Relaxed structures: I4/mmm Ca4Sb2O(001) on Fm-3m PbS(100)

4 cells of Ca4Sb2O(001) on 5 of PbS(100), with [100] along [01-3]; the film is strained by +0.4% and +0.4% in the plane and −0.1% along its normal. The learned potential PET-MAD placed the film on the substrate, for up to three pairs of terminations. DFT then relaxed up to 6 Å on each side of the interface, with the rest of the substrate held and the rest of the film rigid, and the same atoms of each slab alone.

The interface (48 Ca, 12 O, 40 Pb, 40 S and 24 Sb atoms), relaxed in r2SCAN+rVV10:
164
Lattice="4.2033 8.4066 0 -8.4066 4.2033 0 0 0 60.48" pbc="T T F"
Pb -2.097 2.104 7.713
Pb -6.3 6.307 7.713
Pb -2.097 6.307 7.713
Pb 2.106 6.307 7.713
Pb -2.097 10.511 7.713
S -8.4 4.211 7.759
S -4.197 4.211 7.759
S 0.006 4.211 7.759
S -4.197 8.414 7.759
S 0.006 8.414 7.759
S -2.096 2.099 10.49
Pb -4.201 4.201 10.534
Pb 0.003 4.201 10.534
S -6.3 6.302 10.49
S -2.096 6.302 10.49
S 2.107 6.302 10.49
Pb -4.201 8.404 10.534
Pb 0.003 8.404 10.534
S -2.096 10.505 10.49
Pb -4.201 12.607 10.534
S 0 0 13.643
Pb -2.102 2.102 13.643
S -4.203 4.203 13.643
S 0 4.203 13.643
Pb -6.305 6.305 13.643
Pb -2.102 6.305 13.643
Pb 2.102 6.305 13.643
S -4.203 8.407 13.643
S 0 8.407 13.643
Pb -2.102 10.508 13.643
Pb 0 0 16.615
S -2.102 2.102 16.615
Pb -4.203 4.203 16.615
Pb 0 4.203 16.615
S -6.305 6.305 16.615
S -2.102 6.305 16.615
S 2.102 6.305 16.615
Pb -4.203 8.407 16.615
Pb 0 8.407 16.615
S -2.102 10.508 16.615
S 0 0 19.587
Pb -2.102 2.102 19.587
S -4.203 4.203 19.587
S 0 4.203 19.587
Pb -6.305 6.305 19.587
Pb -2.102 6.305 19.587
Pb 2.102 6.305 19.587
S -4.203 8.407 19.587
S 0 8.407 19.587
Pb -2.102 10.508 19.587
Pb 0 0 22.56
S -2.102 2.102 22.56
Pb -4.203 4.203 22.56
Pb 0 4.203 22.56
S -6.305 6.305 22.56
S -2.102 6.305 22.56
S 2.102 6.305 22.56
Pb -4.203 8.407 22.56
Pb 0 8.407 22.56
S -2.102 10.508 22.56
Pb -2.103 6.309 25.482
Pb -2.235 2.118 25.561
S -0.055 4.197 25.551
S -4.213 4.264 25.554
Pb 2.089 6.175 25.559
Pb -6.293 6.442 25.56
S -4.146 8.421 25.553
S 0.012 8.354 25.551
Pb -1.967 10.501 25.558
S 0.002 0.003 25.684
Pb 0.002 0.003 28.292
S -2.324 1.949 28.445
S 2.259 6.084 28.443
S -6.462 6.544 28.442
S -1.865 10.671 28.44
Pb -0.491 3.924 28.629
Pb -4.491 4.709 28.634
Pb 0.289 7.925 28.626
Pb -3.708 8.705 28.629
S -2.102 6.315 28.67
Ca -4.205 2.115 30.825
Ca 2.104 4.226 30.825
Ca -2.1 6.324 31.492
Ca 0.001 0.024 31.594
Sb -0.974 3.22 31.774
Sb -5.206 5.199 31.774
Sb 1.006 7.45 31.773
Sb -3.226 9.432 31.773
O 0.002 0.021 33.924
Ca -2.143 1.095 34.041
Ca 1.076 2.166 34.041
Ca -6.26 3.15 34.04
Ca -3.147 4.198 34.049
Ca 0.028 5.278 34.049
O -2.1 6.326 34.019
Ca 3.131 6.283 34.04
Ca -4.227 7.373 34.049
Ca -1.052 8.453 34.049
O -4.202 2.122 34.285
O 2.104 4.224 34.285
Sb -1.048 3.173 36.276
Sb -5.252 5.275 36.276
Sb 1.053 7.377 36.276
Sb -3.15 9.478 36.276
Ca 0.001 0.02 36.699
Ca -4.202 2.122 36.699
Ca 2.103 4.224 36.699
Ca -2.1 6.325 36.699
Ca -1.05 3.173 39.455
Ca -5.253 5.275 39.455
Ca 1.051 7.376 39.455
Ca -3.152 9.478 39.455
Sb 0.001 0.02 39.879
Sb -4.203 2.122 39.879
Sb 2.102 4.223 39.879
Sb -2.101 6.325 39.879
Ca -2.101 1.071 42.139
Ca 1.051 2.123 42.138
Ca -6.304 3.173 42.139
O -1.051 3.174 42.137
Ca -3.152 4.224 42.138
O -5.254 5.276 42.137
Ca 0.001 5.275 42.139
Ca 3.152 6.326 42.138
Ca -4.203 7.377 42.139
O 1.05 7.378 42.137
Ca -1.051 8.428 42.138
O -3.153 9.479 42.137
Sb 0.002 0.021 44.398
Sb -4.201 2.123 44.398
Sb 2.104 4.224 44.398
Sb -2.099 6.326 44.398
Ca -1.05 3.173 44.821
Ca -5.253 5.274 44.821
Ca 1.052 7.376 44.821
Ca -3.151 9.478 44.821
Ca 0.001 0.021 47.577
Ca -4.203 2.122 47.577
Ca 2.102 4.224 47.577
Ca -2.101 6.325 47.577
Sb -1.05 3.172 48.001
Sb -5.253 5.274 48.001
Sb 1.051 7.376 48.001
Sb -3.152 9.477 48.001
O 0 0.02 50.326
Ca -2.102 1.069 50.266
O -4.203 2.122 50.326
Ca 1.052 2.12 50.265
Ca -6.306 3.171 50.266
Ca -3.152 4.222 50.265
O 2.102 4.223 50.326
Ca -0.001 5.272 50.266
O -2.102 6.325 50.326
Ca 3.153 6.324 50.265
Ca -4.204 7.374 50.266
Ca -1.05 8.425 50.265
Sb -1.052 3.174 52.549
Sb -5.255 5.276 52.549
Sb 1.05 7.378 52.549
Sb -3.154 9.479 52.549
Ca 0 0.021 52.785
Ca -4.204 2.122 52.785
Ca 2.101 4.224 52.785
Ca -2.102 6.326 52.785

The strained slab of I4/mmm Ca4Sb2O(001) alone (48 Ca, 12 O and 24 Sb atoms), relaxed in r2SCAN+rVV10:
84
Lattice="4.2033 8.4066 0 -8.4066 4.2033 0 0 0 34.56" pbc="T T F"
Ca 0.002 0.025 6.63
Ca -4.201 2.126 6.629
Ca 2.103 4.229 6.629
Ca -2.1 6.329 6.628
Sb -1.05 3.18 6.865
Sb -5.253 5.279 6.865
Sb 1.051 7.381 6.866
Sb -3.151 9.482 6.864
O 0.002 0.024 9.086
Ca -2.1 1.073 9.15
O -4.202 2.126 9.087
Ca -6.302 3.175 9.149
O 2.104 4.227 9.087
O -2.099 6.329 9.09
Ca 1.053 2.125 9.151
Ca -3.15 4.226 9.152
Ca 0.001 5.278 9.15
Ca 3.155 6.328 9.15
Ca -4.201 7.378 9.151
Ca -1.049 8.429 9.152
Sb -1.047 3.176 11.422
Sb -5.251 5.278 11.422
Sb 1.054 7.379 11.422
Sb -3.149 9.481 11.422
Ca 0.002 0.023 11.845
Ca -4.201 2.125 11.845
Ca 2.104 4.226 11.845
Ca -2.099 6.328 11.845
Ca -1.049 3.176 14.601
Ca -5.252 5.277 14.601
Ca 1.053 7.379 14.601
Ca -3.151 9.481 14.601
Sb 0.002 0.023 15.025
Sb -4.202 2.124 15.025
Sb 2.103 4.226 15.025
Sb -2.1 6.328 15.025
Ca -2.1 1.074 17.285
Ca 1.052 2.125 17.285
Ca -6.303 3.176 17.285
O -1.05 3.177 17.283
Ca -3.151 4.227 17.285
O -5.253 5.279 17.283
Ca 0.002 5.277 17.285
Ca 3.154 6.329 17.285
Ca -4.202 7.379 17.285
O 1.051 7.38 17.283
Ca -1.05 8.43 17.285
O -3.152 9.482 17.283
Sb 0.003 0.024 19.545
Sb -4.2 2.125 19.545
Sb 2.105 4.227 19.545
Sb -2.098 6.329 19.545
Ca -1.049 3.176 19.967
Ca -5.252 5.277 19.967
Ca 1.053 7.379 19.967
Ca -3.15 9.48 19.967
Ca 0.002 0.023 22.723
Ca -4.202 2.125 22.723
Ca 2.103 4.226 22.723
Ca -2.1 6.328 22.723
Sb -1.049 3.175 23.147
Sb -5.252 5.277 23.147
Sb 1.052 7.378 23.147
Sb -3.151 9.48 23.147
Ca -2.101 1.072 25.412
Ca 1.053 2.123 25.411
Ca -6.305 3.174 25.412
Ca -3.151 4.225 25.411
Ca 0 5.275 25.412
Ca 3.154 6.326 25.411
Ca -4.203 7.377 25.412
Ca -1.049 8.428 25.411
O 0.001 0.023 25.472
O -4.202 2.124 25.472
O 2.103 4.226 25.472
O -2.101 6.328 25.472
Sb -1.051 3.177 27.696
Sb -5.254 5.279 27.696
Sb 1.051 7.38 27.696
Sb -3.153 9.482 27.696
Ca 0.001 0.023 27.932
Ca -4.202 2.125 27.932
Ca 2.103 4.227 27.932
Ca -2.101 6.328 27.932
